Relaxed structures: Fm-3m Ba2MgWO6(111) on Cmcm Ta3N5(110)

2 cells of Ba2MgWO6(111) on 1 of Ta3N5(110), with [1-10] along [1-10]; the film is strained by +3.9% and −4.1% in the plane and +0.4% along its normal. The learned potential PET-MAD placed the film on the substrate, for up to three pairs of terminations. DFT then relaxed up to 6 Å on each side of the interface, with the rest of the substrate held and the rest of the film rigid, and the same atoms of each slab alone.

The interface (16 Ba, 8 Mg, 70 N, 48 O, 42 Ta and 8 W atoms), relaxed in r2SCAN+rVV10:
192
Lattice="5.4743 0 0 0 10.272 0 0 0 57.6" pbc="T T F"
N 0.017 5.902 7.3
N 0.022 9.509 7.302
N 0.725 2.568 7.604
Ta 0.86 7.705 7.836
Ta 1.366 0.642 8.021
Ta 1.364 4.5 8.021
N 2.422 6.398 8.143
N 2.427 9.009 8.139
N 3.302 1.212 8.503
N 3.303 3.927 8.498
Ta 4.069 5.758 8.779
Ta 4.071 9.65 8.781
Ta 4.644 2.568 9.056
N 5.16 7.705 9.327
N 0.367 0.751 9.589
N 0.366 4.384 9.588
N 3.914 5.898 10.894
N 3.913 9.512 10.894
N 4.569 2.568 11.15
Ta 4.955 7.702 11.353
Ta 0.092 0.607 11.581
Ta 0.092 4.526 11.581
N 0.919 6.36 11.934
N 0.922 9.046 11.935
N 1.83 1.224 12.201
N 1.83 3.912 12.201
Ta 2.659 5.753 12.515
Ta 2.659 9.655 12.515
Ta 3.265 2.568 12.745
N 3.649 7.704 12.89
N 4.333 0.757 13.148
N 4.333 4.379 13.148
N 2.53 5.893 14.537
N 2.53 9.515 14.537
N 3.214 2.568 14.796
Ta 3.597 7.704 14.941
Ta 4.203 0.617 15.17
Ta 4.203 4.519 15.17
N 5.033 6.36 15.484
N 5.033 9.048 15.484
N 0.459 1.224 15.825
N 0.459 3.912 15.825
Ta 1.289 5.753 16.139
Ta 1.289 9.655 16.139
Ta 1.895 2.568 16.368
N 2.278 7.704 16.513
N 2.962 0.757 16.772
N 2.962 4.379 16.772
N 1.159 5.893 18.161
N 1.159 9.515 18.161
N 1.843 2.568 18.419
Ta 2.226 7.704 18.564
Ta 2.832 0.617 18.794
Ta 2.832 4.519 18.794
N 3.662 6.36 19.107
N 3.662 9.048 19.107
N 4.563 1.224 19.448
N 4.563 3.912 19.448
Ta 5.392 5.753 19.762
Ta 5.392 9.655 19.762
Ta 0.524 2.568 19.991
N 0.907 7.704 20.136
N 1.591 0.757 20.395
N 1.591 4.379 20.395
N 5.263 5.893 21.784
N 5.263 9.515 21.784
N 0.472 2.568 22.043
Ta 0.856 7.704 22.188
Ta 1.462 0.617 22.417
Ta 1.462 4.519 22.417
N 2.291 6.36 22.731
N 2.291 9.048 22.731
N 3.192 1.224 23.072
N 3.192 3.912 23.072
Ta 4.021 5.753 23.386
Ta 4.021 9.655 23.386
Ta 4.627 2.568 23.615
N 5.011 7.704 23.76
N 0.221 0.757 24.018
N 0.221 4.379 24.018
N 3.892 5.893 25.407
N 3.892 9.515 25.407
N 4.576 2.568 25.666
Ta 4.959 7.704 25.811
Ta 0.091 0.617 26.04
Ta 0.091 4.519 26.04
N 0.927 9.057 26.284
N 0.922 6.359 26.352
N 1.83 1.241 26.649
N 1.816 3.912 26.717
Ta 2.64 9.693 26.907
Ta 2.638 5.752 27.043
Ta 3.271 2.584 27.279
N 3.669 7.703 27.383
N 4.341 0.768 27.689
N 4.324 4.366 27.677
N 2.393 9.494 28.855
N 2.412 5.936 29.046
N 3.102 2.551 29.352
Ta 3.537 7.658 29.416
Ta 4.142 0.692 29.747
Ta 4.18 4.536 29.725
N 4.957 6.365 30.092
N 4.816 9.088 30.214
Ta 1.323 9.596 30.36
N 0.313 1.285 30.524
N 0.382 3.941 30.534
Ta 1.284 5.791 30.815
N 2.172 7.844 30.933
Ta 1.905 2.618 31.008
N 2.688 0.564 31.2
N 2.834 4.453 31.172
Mg 3.605 9.071 32.275
O 1.039 6.001 32.836
O 2.251 2.602 33.014
Ba 3.772 5.496 33.309
O 5.014 8.137 33.352
Ba 0.851 0.424 33.514
O 4.919 2.92 33.469
O 3.724 0.409 33.59
O 2.268 8.314 33.552
W 3.622 2.092 34.419
W 0.916 7.381 34.391
O 2.205 6.401 35.43
O 3.476 3.761 35.493
O 5.081 6.403 35.469
O 2.156 1.41 35.565
Ba 0.844 3.88 35.594
O 0.825 8.84 35.635
O 4.859 1.389 35.7
Ba 3.61 9.03 35.713
Mg 3.583 5.561 36.725
Mg 0.84 0.546 36.857
Ba 3.574 2.21 37.965
O 0.83 2.343 38.023
O 4.984 4.74 38.017
O 2.169 4.75 38.018
Ba 0.837 7.346 37.965
O 3.568 7.479 38.023
O 2.247 9.876 38.017
O 4.906 9.887 38.018
W 0.838 3.937 39.139
W 3.575 9.073 39.139
O 3.583 0.394 40.254
Ba 0.838 0.528 40.311
O 2.164 3.136 40.262
O 4.98 3.122 40.258
O 0.845 5.53 40.254
Ba 3.575 5.664 40.311
O 2.243 8.258 40.258
O 4.901 8.272 40.262
Mg 3.576 2.225 41.479
Mg 0.839 7.362 41.479
Ba 0.837 3.922 42.645
Ba 3.574 9.058 42.645
O 2.169 1.327 42.697
O 4.984 1.316 42.696
O 3.568 4.055 42.702
O 2.247 6.452 42.696
O 4.906 6.463 42.697
O 0.83 9.191 42.702
W 0.838 0.513 43.818
W 3.575 5.649 43.818
O 0.845 2.106 44.933
O 2.243 4.834 44.937
O 4.901 4.848 44.941
O 3.583 7.242 44.933
O 2.164 9.984 44.941
O 4.98 9.97 44.937
Ba 3.575 2.24 44.99
Ba 0.838 7.376 44.99
Mg 0.838 3.961 46.165
Mg 3.575 9.102 46.176
Ba 0.838 0.531 47.212
O 2.217 3.064 47.422
O 4.929 3.065 47.415
Ba 3.576 5.674 47.372
O 0.838 5.807 47.376
O 2.162 8.28 47.377
O 4.987 8.277 47.379
O 3.573 0.673 47.454
W 0.839 7.371 48.522
W 3.576 2.333 48.565
O 2.178 6.661 49.537
O 4.973 6.663 49.538
Ba 3.578 8.971 49.546
O 3.578 3.874 49.569
O 2.268 1.524 49.732
O 4.892 1.519 49.721
Ba 0.842 4.185 49.671
O 0.839 9.033 49.698
Mg 0.841 0.518 50.298

The strained slab of Fm-3m Ba2MgWO6(111) alone (16 Ba, 8 Mg, 48 O and 8 W atoms), relaxed in r2SCAN+rVV10:
80
Lattice="5.4743 0 0 0 10.272 0 0 0 30.72" pbc="T T F"
Mg 3.534 9.031 6.515
O 2.041 8.121 7.072
O 3.574 0.508 7.155
Ba 3.568 5.394 7.174
O 4.89 7.977 7.156
Ba 0.822 0.577 7.31
O 2.212 2.88 7.288
O 4.892 2.91 7.289
O 0.851 5.696 7.268
W 3.559 2.196 8.308
W 0.815 7.236 8.273
O 2.205 6.53 9.394
O 4.967 6.477 9.44
O 0.806 8.894 9.385
O 2.237 1.283 9.465
O 4.887 1.296 9.462
O 3.551 3.761 9.457
Ba 0.821 3.886 9.47
Ba 3.556 9.043 9.61
Mg 0.82 0.468 10.668
Mg 3.561 5.611 10.675
Ba 3.557 2.192 11.847
Ba 0.819 7.328 11.847
O 0.813 2.325 11.904
O 2.152 4.733 11.899
O 4.966 4.722 11.898
O 3.55 7.461 11.904
O 2.229 9.858 11.898
O 4.889 9.869 11.899
W 0.821 3.919 13.02
W 3.558 9.055 13.02
O 3.565 0.376 14.135
O 2.146 3.118 14.144
O 4.963 3.104 14.139
O 0.828 5.512 14.135
O 2.226 8.24 14.139
O 4.883 8.254 14.144
Ba 0.821 0.51 14.192
Ba 3.558 5.646 14.192
Mg 3.558 2.208 15.36
Mg 0.821 7.344 15.36
Ba 0.819 3.904 16.526
Ba 3.557 9.04 16.526
O 2.152 1.309 16.578
O 4.966 1.298 16.577
O 3.55 4.037 16.583
O 2.229 6.434 16.577
O 4.889 6.445 16.578
O 0.813 9.173 16.583
W 0.821 0.495 17.699
W 3.558 5.631 17.699
O 0.828 2.088 18.814
O 2.226 4.816 18.819
O 4.883 4.83 18.823
O 3.565 7.224 18.814
O 2.146 9.966 18.823
O 4.963 9.952 18.819
Ba 3.558 2.222 18.872
Ba 0.821 7.358 18.872
Mg 0.821 3.943 20.047
Mg 3.558 9.084 20.057
Ba 0.821 0.513 21.094
O 3.555 0.655 21.335
O 2.2 3.046 21.303
O 4.911 3.047 21.296
Ba 3.559 5.656 21.253
O 0.821 5.789 21.257
O 2.145 8.262 21.259
O 4.969 8.259 21.26
W 3.559 2.315 22.446
W 0.822 7.353 22.403
O 2.161 6.644 23.419
O 4.956 6.645 23.419
Ba 3.561 8.953 23.427
O 3.56 3.856 23.451
O 2.251 1.506 23.614
O 4.874 1.501 23.602
Ba 0.824 4.167 23.553
O 0.822 9.015 23.579
Mg 0.824 0.5 24.179
